Relaxed structures from a DFT study of these cases:
- N on O's site with added F near the interface of amorphous Al2O3 on amorphous InGaZnO4
- N on O's site near the interface of amorphous Al2O3 on amorphous InGaZnO4

They can include metastable forms and reference structures, such as a clean host or a free molecule. Learned potentials proposed many of the starting structures, and made any amorphous part.

A periodic cell (Al52Ga20In20NO157Zn20, net moment 1 μB), relaxed in HSE06:
270
Lattice="11 0 0 0 11 0 0 0 25.6374" pbc="T T T"
Ga 8.328 3.721 0.236
O 7.58 9.45 0.23
O 0.28 9.896 0.238
In 2.604 3.954 0.471
Zn 6.911 0.214 0.658
Zn 3.545 0.549 0.679
O 5.726 7.17 0.654
O 9.011 5.316 0.958
In 9.415 9.066 1.046
Ga 5.7 5.287 1.062
In 10.982 6.123 1.128
In 3.602 7.513 1.076
O 1.409 7.697 1.115
O 5.84 3.227 1.174
O 3.853 5.383 1.315
O 3.042 2.226 1.629
O 9.104 2.674 1.561
Zn 0.019 2.878 1.594
O 3.355 9.801 1.587
O 0.402 0.945 1.725
Zn 1.474 9.62 1.834
O 0.901 4.478 2.201
O 5.841 0.308 2.34
O 9.629 7.505 2.52
O 8.815 10.553 2.489
Ga 5.846 2.126 2.582
Zn 8.441 5.775 2.759
O 6.398 5.562 2.887
Ga 10.388 0.267 3.084
O 4.317 7.687 3.086
Ga 2.831 2.046 3.426
Zn 8.913 2.804 3.46
O 0.404 9.689 3.501
In 4.295 9.88 3.462
O 1.077 6.732 3.698
O 7.189 2.098 3.843
O 4.597 2.681 3.867
Zn 4.925 4.697 3.941
Ga 1.311 4.895 3.99
Ga 10.718 7.937 3.967
O 2.916 0.362 4.081
O 9.272 4.576 4.112
In 7.406 10.928 4.152
Zn 2.889 7.138 4.287
In 6.046 7.346 4.316
O 1.635 3.025 4.385
O 6.064 9.389 4.377
O 10.121 1.442 4.471
O 3.173 5.194 4.586
Zn 1.638 10.202 5.001
O 3.001 8.865 5.117
O 7.86 6.902 5.212
Ga 5.61 2.38 5.524
O 8.757 10.068 5.53
O 6.028 4.21 5.582
Zn 0.162 2.929 5.714
In 8.08 4.879 5.703
O 10.559 8.008 5.752
O 6.5 0.86 5.919
O 0.798 4.948 5.92
O 4.993 6.881 6.103
In 2.759 4.077 6.399
In 9.791 0.514 6.516
O 4.076 2.332 6.596
In 8.675 8.26 6.694
O 0.883 10.786 6.697
Zn 0.278 6.563 6.866
In 3.86 8.354 6.958
O 9.793 2.544 7.05
Zn 2.702 0.964 7.159
O 1.496 2.589 7.239
O 4.143 10.43 7.331
Zn 5.573 5.505 7.375
O 1.762 7.782 7.62
N 7.614 4.469 7.654
In 6.353 10.846 7.695
O 7.035 8.843 7.855
Ga 0.873 9.398 7.938
O 3.986 4.523 8.002
O 9.655 6.749 8.032
O 8.407 0.444 8.143
In 8.091 2.545 8.48
O 6.059 1.925 8.646
Ga 4.388 2.746 8.574
O 10.163 9.284 8.596
In 0.223 3.069 8.848
O 3.32 1.209 9.143
Zn 8.419 5.556 9.07
O 4.214 8.36 9.057
O 5.913 6.097 9.246
Ga 3.894 10.262 9.231
O 1.996 9.833 9.385
O 10.95 1.158 9.61
O 9.387 3.833 9.621
Zn 2.249 7.673 9.62
In 6.301 8.155 9.701
Ga 9.938 7.806 9.837
O 5.692 10.429 9.818
O 1.68 3.948 10.004
In 9.376 10.915 9.984
Zn 1.654 0.568 10.185
O 8.22 7.102 10.29
O 4.51 3.463 10.381
Ga 4.695 5.318 10.379
O 0.498 7.005 10.393
Zn 6.131 1.279 10.563
O 8.084 1.498 10.579
O 3.224 6.467 10.768
Ga 2.855 3.067 11.198
O 9.72 9.29 11.2
In 1.21 5.403 11.575
In 9.168 2.846 11.709
O 2.188 1.465 11.758
O 3.371 9.389 11.881
O 5.444 5.957 12.025
Zn 7.547 6.28 12.017
Ga 4.22 7.544 12.005
O 5.878 8.516 11.975
O 10.924 3.745 12.149
O 5.264 1.239 12.257
O 8.111 4.512 12.41
Zn 4.991 10.355 12.43
O 2.839 4.321 12.503
O 10.152 1.163 12.813
Ga 9.787 8.894 12.993
Ga 0.973 1.315 13.12
O 8.283 7.74 13.234
O 0.544 8.278 13.426
Ga 2.269 9.134 13.358
Zn 4.353 4.92 13.45
O 3.265 7.364 13.533
O 0.605 5.606 13.646
Ga 5.941 2.05 13.719
O 7.793 2.199 13.825
Ga 6.689 8.452 13.784
Al 10.995 4.006 13.899
O 5.871 3.852 14.025
O 1.52 10.778 13.956
Al 7.758 4.066 14.079
O 6.241 10.199 14.092
O 1.026 2.658 14.344
O 9.478 9.916 14.493
Al 0.657 6.976 14.649
In 9.301 1.037 14.785
O 9.48 3.894 14.839
O 7.462 5.58 15.054
O 3.079 9.231 15.131
O 5.743 7.62 15.234
Al 3.642 7.513 15.344
O 5.328 1.46 15.401
O 4.138 5.707 15.367
O 10.199 7.222 15.584
Al 1.927 10.441 15.7
Al 6.188 10.936 15.693
O 1.974 6.762 15.754
O 3.075 3.411 15.87
Al 5.835 5.696 15.851
Al 9.816 8.965 15.95
Al 1.388 2.545 16.114
Al 2.484 5.06 16.135
Al 8.645 6.481 16.062
O 7.842 0.28 16.232
O 2.225 1.015 16.322
O 10.52 1.883 16.386
Al 4.597 2.764 16.44
O 0.704 4.272 16.394
O 8.198 8.249 16.354
O 0.415 9.674 16.39
Al 9.844 3.576 16.67
O 5.75 4.103 16.797
O 5.529 9.759 16.812
Al 6.521 8.228 16.939
O 8.077 2.79 17.217
O 8.922 5.133 17.206
O 3.961 7.68 17.299
O 6.659 6.405 17.372
Al 7.295 4.297 17.627
O 2.699 10.161 17.687
Al 7.919 1.142 17.777
Al 4.176 9.325 17.849
O 4.287 1.919 17.942
O 2.595 5.232 17.897
O 1.522 2.541 18.117
Al 0.941 9.572 18.107
Al 2.619 1.047 18.163
Al 2.749 6.896 18.355
O 10.28 3.481 18.526
Al 1.123 4.326 18.496
O 1.375 7.943 18.573
O 10.2 9.082 18.644
O 6.498 0.538 18.653
Al 10.895 1.797 18.74
O 6.753 8.501 18.72
O 9.337 0.811 18.768
O 0.861 0.191 18.875
O 0.098 5.746 18.867
Al 7.207 6.784 19.146
Al 9.458 5.034 19.222
O 7.458 4.724 19.334
Al 10.69 7.425 19.294
O 8.936 6.815 19.355
Al 5.115 1.497 19.475
O 4.556 9.349 19.631
Al 9.488 10.306 19.684
Al 6.389 9.968 19.792
O 3.345 0.862 19.897
O 3.473 6.765 19.964
O 1.858 4.265 20.302
O 5.959 6.387 20.354
O 0.446 1.895 20.51
O 5.974 2.796 20.455
O 7.994 10.183 20.52
Al 4.859 7.766 20.744
Al 0.973 0.177 20.757
Al 6.154 4.619 20.776
O 5.578 0.346 20.888
O 2.064 9.739 20.867
O 9.777 4.693 20.953
Al 2.947 5.467 21.026
O 0.117 7.446 21.017
Al 3.755 10.447 20.958
O 10.432 10.375 21.124
Al 1.33 3.027 21.444
O 6.21 8.782 21.461
O 4.375 4.57 21.627
Al 6.593 1.657 21.801
Al 0.081 5.755 21.814
Al 1.672 8.149 21.775
O 3.635 8.264 22.012
Al 7.602 9.611 22.138
O 8.254 2.325 22.225
O 1.856 6.277 22.155
O 7.188 4.841 22.297
Al 8.865 4.171 22.375
O 2.699 2.444 22.487
O 1.01 0.425 22.571
O 0.489 3.991 22.627
O 3.877 10.932 22.765
Al 4.149 3.358 22.897
Al 10.612 10.214 22.893
O 7.015 0.104 23.021
O 9.06 9.054 22.999
O 5.608 2.378 23.122
O 9.815 5.915 23.104
Al 2.477 0.85 23.311
O 0.768 8.824 23.282
O 5.051 6.457 23.617
Al 4.163 7.92 23.633
Al 6.59 5.749 23.701
Al 5.363 10.838 23.731
Al 8.679 1.671 23.833
Al 9.301 7.439 23.761
O 9.982 0.501 24.186
O 9.326 3.506 24.154
O 7.601 7.142 24.191
Al 0.109 3.915 24.304
O 5.382 9.13 24.251
O 4.073 3.477 24.667
O 2.855 8.047 24.775
O 2.153 0.53 24.972
Al 5.722 2.645 25.011
Al 1.062 8.386 25.011
O 6.695 4.589 25.085
O 5.2 0.809 25.227
O 7.504 1.952 25.16
O 1.023 5.101 25.215
O 10.282 7.654 25.233
Al 6.571 8.199 25.183
O 0.569 2.55 25.314
Al 0.438 0.727 25.486

A periodic cell (Al52Ga20In20NO157Zn20, charge -1), relaxed in HSE06:
270
Lattice="11 0 0 0 11 0 0 0 25.6374" pbc="T T T"
O 7.454 9.451 0.205
O 0.262 9.84 0.174
Ga 8.286 3.695 0.359
In 2.493 3.807 0.475
O 5.523 7.109 0.603
Zn 3.543 0.429 0.689
Zn 7.04 0.308 0.809
In 9.338 9.054 0.89
Ga 5.693 5.202 1.102
O 9.046 5.244 1.093
In 3.486 7.371 1.136
O 1.354 7.663 1.123
O 5.812 3.156 1.216
In 10.947 6.111 1.194
O 3.804 5.173 1.499
O 2.871 2.024 1.582
Zn 10.9 2.794 1.626
O 0.297 0.865 1.669
O 8.98 2.624 1.738
O 3.276 9.751 1.729
Zn 1.357 9.554 1.832
O 0.916 4.383 2.038
O 8.689 10.602 2.25
O 9.399 7.665 2.443
O 6.013 0.479 2.516
O 6.492 5.611 2.709
Ga 5.713 2.278 2.811
Zn 8.374 5.97 2.842
Ga 10.237 0.227 2.992
O 3.864 7.32 3.222
Ga 2.631 1.909 3.389
Zn 3.891 4.736 3.477
O 0.284 9.684 3.481
O 0.476 6.601 3.584
In 4.027 9.536 3.644
Zn 8.773 2.828 3.652
O 4.214 2.783 3.757
Ga 0.671 4.638 3.872
In 7.259 10.424 3.9
O 1.116 2.711 4.04
O 6.914 2.8 4.115
Ga 10.276 8.065 4.063
O 5.899 8.927 4.076
O 9.816 4.422 4.222
Zn 2.227 7.04 4.267
O 2.896 0.324 4.396
In 5.855 6.797 4.391
O 9.831 1.241 4.464
O 2.314 5.087 4.715
O 7.977 6.563 4.919
O 8.859 9.406 4.91
O 4.985 4.949 5.101
Zn 1.401 10.13 5.071
O 2.738 8.714 5.187
Ga 5.95 3.409 5.588
O 7.195 0.409 5.744
Zn 0.329 2.251 5.748
O 10.579 7.864 5.879
In 8.895 4.843 6.041
In 9.296 0.099 6.168
Zn 3.356 1.048 6.362
O 5.381 7.214 6.427
In 8.475 7.932 6.49
O 4.59 2.547 6.571
In 2.878 4.188 6.561
O 0.381 10.698 6.578
O 1.914 2.303 6.859
O 9.925 2.981 6.901
N 7.145 4.104 6.909
In 3.83 8.369 6.977
Zn 0.346 6.632 7.132
O 4.328 10.491 7.167
O 1.032 4.913 7.294
Zn 5.816 5.564 7.375
O 9.278 6.267 7.584
In 6.497 10.904 7.635
O 1.776 7.953 7.728
O 7.314 8.935 7.869
Ga 0.828 9.559 7.966
O 8.601 0.561 8.057
O 4.206 4.626 8.148
In 8.151 2.672 8.187
Ga 4.638 2.782 8.556
In 0.294 3.434 8.61
O 6.258 1.865 8.67
O 10.246 9.246 8.851
O 4.266 8.497 9.048
Ga 3.975 10.439 9.106
O 3.585 1.32 9.177
Zn 8.339 5.651 9.211
O 6.262 6.139 9.296
O 2.062 10.098 9.264
O 10.997 1.514 9.52
O 9.23 3.926 9.516
Zn 2.352 7.838 9.675
In 6.402 8.287 9.666
O 5.813 10.437 9.731
In 9.585 0.066 9.92
Zn 1.756 0.948 9.892
O 1.794 3.927 9.996
Ga 4.828 5.348 10.257
Ga 10.091 8.057 10.301
O 4.714 3.496 10.408
O 8.419 7.246 10.378
O 0.62 7.08 10.481
Zn 6.295 1.242 10.573
O 8.211 1.416 10.661
O 3.369 6.504 10.679
Ga 3.028 3.072 11.155
O 9.876 9.539 11.425
In 9.256 2.916 11.562
In 1.346 5.395 11.562
O 2.261 1.494 11.69
O 3.411 9.356 11.865
O 5.544 5.996 11.979
Zn 7.618 6.327 12.048
Ga 4.31 7.55 11.98
O 5.948 8.566 11.964
O 10.961 3.839 12.099
O 5.337 1.243 12.237
O 8.188 4.54 12.4
Zn 5 10.377 12.413
O 2.94 4.325 12.476
O 10.228 1.262 12.847
Ga 1.061 1.344 13.062
Ga 9.854 9.001 13.173
O 8.354 7.808 13.282
Ga 2.321 9.124 13.344
Zn 4.445 4.969 13.394
O 3.345 7.347 13.513
O 0.595 8.293 13.491
Ga 5.982 2.068 13.71
O 0.695 5.608 13.678
Ga 6.729 8.49 13.78
O 7.818 2.219 13.88
Al 0.036 4.015 13.855
O 1.596 10.799 13.917
O 5.923 3.88 14.006
Al 7.822 4.068 14.06
O 6.263 10.222 14.095
O 1.087 2.684 14.322
Al 0.696 6.975 14.692
O 9.545 9.967 14.673
In 9.352 1.088 14.789
O 9.544 3.909 14.839
O 7.521 5.587 15.045
O 3.139 9.234 15.114
O 5.787 7.625 15.225
Al 3.701 7.514 15.33
O 5.34 1.468 15.385
O 4.185 5.708 15.365
O 10.256 7.241 15.657
Al 1.985 10.458 15.654
Al 6.216 10.955 15.693
Al 5.883 5.678 15.825
O 2.035 6.776 15.775
O 3.112 3.416 15.88
Al 1.43 2.552 16.098
Al 2.538 5.068 16.137
Al 8.687 6.493 16.068
Al 9.877 8.98 16.132
O 7.853 0.315 16.24
O 2.272 1.02 16.315
O 10.576 1.899 16.402
Al 4.632 2.763 16.435
O 0.752 4.278 16.431
O 8.228 8.24 16.391
O 0.53 9.668 16.389
Al 9.893 3.591 16.671
O 5.793 4.092 16.777
O 5.571 9.764 16.812
Al 6.542 8.216 16.935
O 8.12 2.8 17.237
O 8.954 5.137 17.212
O 4.005 7.687 17.31
O 6.676 6.388 17.367
Al 7.323 4.304 17.624
O 2.773 10.185 17.715
Al 7.938 1.152 17.783
O 4.336 1.93 17.947
O 2.636 5.232 17.907
Al 4.234 9.327 17.864
O 1.562 2.53 18.124
Al 1.035 9.583 18.092
Al 2.672 1.059 18.159
Al 2.785 6.898 18.354
O 10.316 3.48 18.529
Al 1.149 4.321 18.478
O 10.2 9.076 18.517
O 1.408 7.952 18.585
O 6.526 0.537 18.67
Al 10.926 1.789 18.719
O 6.753 8.485 18.724
O 9.363 0.798 18.758
O 0.881 0.175 18.874
O 0.121 5.748 18.85
Al 7.214 6.766 19.148
Al 9.478 5.034 19.207
O 7.466 4.73 19.334
O 8.952 6.821 19.339
Al 10.71 7.422 19.259
Al 5.152 1.502 19.487
Al 9.506 10.278 19.645
O 4.576 9.344 19.653
Al 6.407 9.956 19.801
O 3.377 0.883 19.9
O 3.481 6.753 19.975
O 1.847 4.251 20.309
O 5.967 6.377 20.367
O 0.452 1.874 20.505
O 5.998 2.79 20.487
O 8.022 10.151 20.515
Al 0.984 0.161 20.747
Al 6.16 4.611 20.799
Al 4.863 7.753 20.77
O 5.598 0.341 20.893
O 9.768 4.69 20.934
O 2.101 9.744 20.868
Al 2.945 5.446 21.028
O 0.124 7.449 20.986
Al 3.786 10.472 20.957
O 10.46 10.311 21.086
Al 1.307 3.018 21.455
O 6.216 8.771 21.469
O 4.365 4.538 21.635
Al 0.063 5.754 21.791
Al 1.685 8.137 21.758
Al 6.588 1.647 21.851
O 3.62 8.215 22.034
O 1.832 6.251 22.145
Al 7.598 9.611 22.143
O 8.257 2.321 22.264
O 7.188 4.827 22.322
Al 8.881 4.183 22.393
O 2.675 2.444 22.516
O 0.999 0.406 22.561
O 0.419 3.96 22.628
O 3.891 10.935 22.766
Al 4.137 3.35 22.936
Al 10.614 10.182 22.872
O 6.987 0.079 23.032
O 9.049 9.031 23
O 9.762 5.904 23.062
O 5.597 2.369 23.17
Al 2.471 0.826 23.305
O 0.775 8.799 23.257
O 5.028 6.387 23.586
Al 6.573 5.705 23.74
Al 4.119 7.837 23.657
Al 9.242 7.406 23.753
Al 5.356 10.791 23.779
Al 8.698 1.705 23.877
O 9.974 0.485 24.175
O 9.305 3.514 24.218
O 5.303 9.078 24.246
Al 0.086 3.916 24.324
O 7.554 7.12 24.251
O 4.045 3.453 24.712
O 2.809 7.941 24.801
O 2.147 0.466 24.956
Al 1.029 8.317 24.982
Al 5.687 2.579 25.08
O 6.689 4.567 25.137
O 7.513 1.935 25.203
O 1.01 5.115 25.186
O 10.26 7.599 25.19
Al 6.464 8.167 25.219
O 5.197 0.752 25.28
O 0.551 2.525 25.312
Al 0.434 0.684 25.457

A periodic cell (Al52Ga20In20NO157Zn20, charge +4, net moment 1 μB), relaxed in HSE06:
270
Lattice="11 0 0 0 11 0 0 0 25.6374" pbc="T T T"
Ga 8.305 3.658 0.225
O 7.553 9.434 0.293
O 0.246 9.884 0.271
In 2.55 3.873 0.452
Zn 3.519 0.522 0.631
Zn 6.838 0.189 0.662
O 5.683 7.18 0.683
O 8.997 5.268 0.916
Ga 5.75 5.285 0.954
In 10.95 6.107 1.041
In 3.548 7.515 1.087
O 1.387 7.68 1.139
In 9.395 9.046 1.083
O 5.887 3.17 1.192
O 3.884 5.275 1.419
O 3.105 2.194 1.646
O 9.015 2.632 1.601
Zn 10.933 2.847 1.639
O 3.338 9.816 1.59
O 0.358 0.918 1.741
Zn 1.461 9.621 1.845
O 0.846 4.474 2.188
O 5.829 0.274 2.397
O 9.696 7.446 2.498
Ga 5.848 2.092 2.626
Zn 8.475 5.688 2.718
O 8.817 10.389 2.724
O 6.379 5.483 2.803
Ga 10.395 0.225 3.135
O 4.244 7.715 3.074
Zn 4.439 4.7 3.25
Ga 2.894 1.973 3.428
In 4.348 9.905 3.421
Zn 8.818 2.77 3.491
O 0.485 9.682 3.577
O 4.643 2.79 3.916
O 1.164 6.728 3.892
Ga 10.781 7.924 3.931
O 7.104 2.037 4.018
Ga 1.223 4.857 3.96
In 6.099 7.277 3.956
O 9.257 4.54 4.099
O 3.012 0.343 4.185
O 1.657 2.935 4.329
O 10.018 1.462 4.401
In 7.519 10.886 4.444
O 3.121 5.128 4.593
Zn 2.989 7.134 4.557
O 6.028 9.336 4.593
O 7.83 6.949 5.028
Zn 1.724 10.149 5.087
O 3.171 8.9 5.305
Ga 5.813 2.368 5.53
Zn 0.02 2.587 5.589
O 5.003 6.834 5.732
O 10.497 7.922 5.724
O 0.605 4.643 5.824
In 8.31 5.07 5.784
O 8.837 10.162 5.906
O 6.457 0.758 6.132
In 2.597 3.796 6.182
O 6.597 3.958 6.262
O 4.183 2.405 6.598
Zn 5.207 5.253 6.643
Zn 0.192 6.343 6.572
In 8.598 8.207 6.582
In 4.825 8.712 6.57
O 0.993 10.46 6.872
O 1.414 2.282 7.072
O 9.685 2.278 7.2
In 9.965 0.105 7.348
Zn 2.74 0.786 7.32
O 9.17 6.087 7.39
O 6.783 8.789 7.642
O 1.579 7.181 7.657
O 4.166 10.424 7.687
O 3.764 4.71 7.837
Ga 0.998 8.884 7.918
In 6.302 10.944 8.028
Ga 4.358 2.889 8.429
O 10.176 8.92 8.447
In 8.119 2.406 8.581
N 6.456 5.69 8.602
O 8.309 0.235 8.734
O 6.066 2.042 8.704
In 0.265 2.867 8.726
Zn 2.961 6.434 8.766
O 4.408 7.876 8.8
O 3.115 1.662 9.195
O 6.836 4.83 9.235
Zn 9.537 5.643 9.233
O 1.98 9.596 9.342
O 10.858 0.894 9.396
Ga 3.812 9.569 9.436
O 9.452 3.759 9.539
In 6.356 8.134 9.674
O 1.558 3.964 9.91
Zn 1.599 0.298 10.041
O 5.576 10.123 9.962
Ga 9.857 8.147 10.109
O 8.165 7.279 10.153
O 4.581 3.499 10.257
O 10.785 6.592 10.353
In 9.3 0.316 10.707
Zn 5.933 1.996 10.712
O 7.9 1.894 10.758
Ga 2.752 2.807 10.799
O 2.965 6.368 10.751
Ga 4.267 5.057 11.167
O 5.551 6.324 11.29
O 9.77 9.449 11.397
In 1.129 5.419 11.526
O 1.949 1.365 11.555
O 3.447 9.383 11.612
In 9.12 3.18 11.788
Ga 4.269 7.645 11.925
Zn 7.608 6.535 11.98
O 5.926 8.571 12.212
Zn 5.216 10.39 12.151
O 5.207 1.273 12.281
O 10.911 3.854 12.27
O 3.08 4.117 12.255
O 7.973 4.743 12.409
O 10.045 1.138 12.579
Ga 0.88 1.274 13.016
Ga 9.839 8.929 13.21
Ga 2.343 9.17 13.238
O 8.311 7.84 13.302
O 0.597 8.288 13.324
O 3.306 7.447 13.432
O 0.878 5.63 13.629
Ga 5.976 1.999 13.759
O 7.815 2.311 13.818
O 5.777 3.838 13.834
O 1.53 10.774 13.833
Ga 6.719 8.587 13.935
Zn 3.884 4.23 14
Al 0.086 4.114 14.091
Al 7.66 4.187 14.066
O 1.012 2.59 14.23
O 6.398 10.372 14.152
Al 0.705 7.046 14.601
O 9.544 10.001 14.653
In 9.211 1.068 14.82
O 9.419 4.063 14.791
O 7.359 5.66 15.041
O 3.156 9.317 15.012
O 4.076 5.767 15.339
Al 3.655 7.596 15.306
O 5.703 7.692 15.284
O 5.339 1.526 15.448
O 10.216 7.301 15.502
Al 1.98 10.487 15.61
O 3.112 3.492 15.709
Al 6.197 0.002 15.779
O 1.978 6.897 15.75
Al 5.762 5.822 15.879
Al 8.666 6.524 15.946
Al 1.317 2.551 16.03
O 0.697 4.33 15.989
Al 2.392 5.164 16.11
Al 9.857 9.015 16.171
O 7.84 0.374 16.301
O 2.227 1.074 16.25
O 10.469 1.986 16.281
O 8.184 8.254 16.328
O 0.529 9.69 16.326
Al 4.599 2.82 16.472
Al 9.738 3.646 16.635
O 5.72 4.177 16.734
O 5.541 9.789 16.841
Al 6.532 8.26 16.987
O 8.04 2.905 17.212
O 8.907 5.234 17.159
O 3.929 7.72 17.29
O 6.593 6.431 17.419
Al 7.252 4.444 17.605
O 2.744 10.236 17.639
Al 7.885 1.265 17.824
O 2.496 5.258 17.854
Al 4.182 9.352 17.864
O 4.233 2.026 17.956
O 1.491 2.631 17.999
Al 1.01 9.635 18.04
Al 2.602 1.101 18.126
O 10.297 3.559 18.45
Al 2.721 6.929 18.351
O 10.147 9.143 18.411
O 6.454 0.626 18.643
O 1.361 8.01 18.57
O 9.337 0.89 18.745
Al 10.885 1.861 18.723
Al 1.14 4.351 18.658
O 6.762 8.546 18.742
O 0.869 0.251 18.8
O 0.107 5.789 18.866
Al 9.443 5.1 19.213
Al 7.206 6.83 19.186
O 7.466 4.797 19.325
O 8.946 6.886 19.343
Al 10.691 7.479 19.265
Al 5.08 1.568 19.486
O 4.545 9.385 19.634
Al 9.475 10.338 19.598
Al 6.371 10.02 19.802
O 3.313 0.917 19.875
O 3.462 6.766 19.943
O 1.889 4.262 20.334
O 0.469 1.943 20.449
O 5.954 6.431 20.387
O 5.96 2.854 20.451
O 7.998 10.238 20.481
Al 0.988 0.207 20.7
Al 4.843 7.803 20.747
Al 6.147 4.661 20.796
O 2.082 9.771 20.841
O 5.553 0.401 20.88
O 9.78 4.721 20.924
Al 3.752 10.51 20.939
O 0.109 7.502 20.989
O 10.46 10.355 21.02
Al 2.953 5.504 21.064
O 6.196 8.846 21.448
Al 1.321 3.024 21.482
O 4.372 4.609 21.669
Al 6.583 1.703 21.794
Al 0.05 5.803 21.804
Al 1.668 8.182 21.764
O 3.615 8.23 22.021
O 1.812 6.296 22.147
Al 7.612 9.649 22.106
O 8.253 2.343 22.203
O 7.199 4.858 22.291
Al 8.884 4.181 22.368
O 0.986 0.477 22.503
O 2.69 2.466 22.521
O 0.432 3.981 22.623
Al 10.611 10.231 22.829
O 3.86 10.939 22.75
Al 4.143 3.381 22.926
O 7.021 0.129 23.007
O 9.064 9.073 22.956
O 5.595 2.389 23.129
O 9.785 5.937 23.082
Al 2.45 0.845 23.293
O 0.776 8.871 23.271
Al 4.145 7.92 23.648
Al 6.597 5.763 23.685
O 5.05 6.465 23.687
Al 9.281 7.464 23.742
Al 5.359 10.838 23.7
Al 8.655 1.645 23.802
O 9.988 0.501 24.157
O 9.315 3.491 24.16
O 7.591 7.159 24.206
Al 0.092 3.889 24.308
O 5.366 9.14 24.252
O 4.073 3.48 24.704
O 2.83 8.039 24.791
O 2.107 0.516 24.95
Al 5.714 2.611 25.016
Al 1.037 8.405 25.005
O 7.493 1.927 25.142
O 6.681 4.578 25.064
O 5.186 0.789 25.217
O 1.042 5.082 25.188
O 10.274 7.66 25.211
Al 6.542 8.202 25.188
O 0.564 2.553 25.366
Al 0.401 0.713 25.492
